Y8S3 (R-3m)

This crystal was derived from Bi8Se3 (R-3m; itself a constructed crystal) by replacing Bi by Y, then replacing Se by S.

How was it computed?
The geometry is from r2SCAN (VASP, 450 eV cutoff) under symmetry constraints. Values from PBEsol (VASP) and the machine-learned potential SevenNet-0 follow a separate relaxation.

Computing times, on virtual CPUs of a shared Intel Xeon server
Method | k-points | One run
r2SCAN (VASP) | 9×9×9 | 7.2 min on 16 CPUs
PBEsol (VASP) | 9×9×9 | 5.8 min on 12 CPUs
SevenNet-0 | n/a | under 1 s on 1 CPU
One run is the wall time to compute the 11-atom cell from scratch, at fixed geometry with those k-points, plus any analysis of its bands, orbitals and charges, which differs between methods.

The formation energy's elemental references include the S8 molecule. The density of states is a broadened average over interpolated bands, and can be 20% or more from the value at the Fermi level itself.

Where are the atoms?
{"space_group": "R-3m (No. 166, hexagonal axes)", "abc_angstrom": [3.779, 3.779, 73.561], "angles": [90, 90, 120], "sites": [["S", "3a", 0, 0, 0], ["S", "6c", 0, 0, 0.2884], ["Y", "6c", 0, 0, 0.0676], ["Y", "6c", 0, 0, 0.186], ["Y", "6c", 0, 0, 0.3566], ["Y", "6c", 0, 0, 0.441]]}

What does the calculation predict?
Property | Method and value
Formation energy (eV/atom) | r2SCAN gives −1.213, PBEsol gives −1.125, SevenNet-0 gives −1.070
Volume per atom (Å³) | r2SCAN gives 27.57, PBEsol gives 26.05, SevenNet-0 gives 26.96
Bulk modulus (GPa) | SevenNet-0 gives 56
Density of states within 0.4 eV of E_F (states/eV per atom) | r2SCAN gives 1.00, PBEsol gives 1.02

It has no band gap in r2SCAN, and the states at the Fermi level are mainly Y d and Y p.

What is known of its stability?
At 0 K, SevenNet-0 finds no imaginary vibration in a supercell of 44 atoms.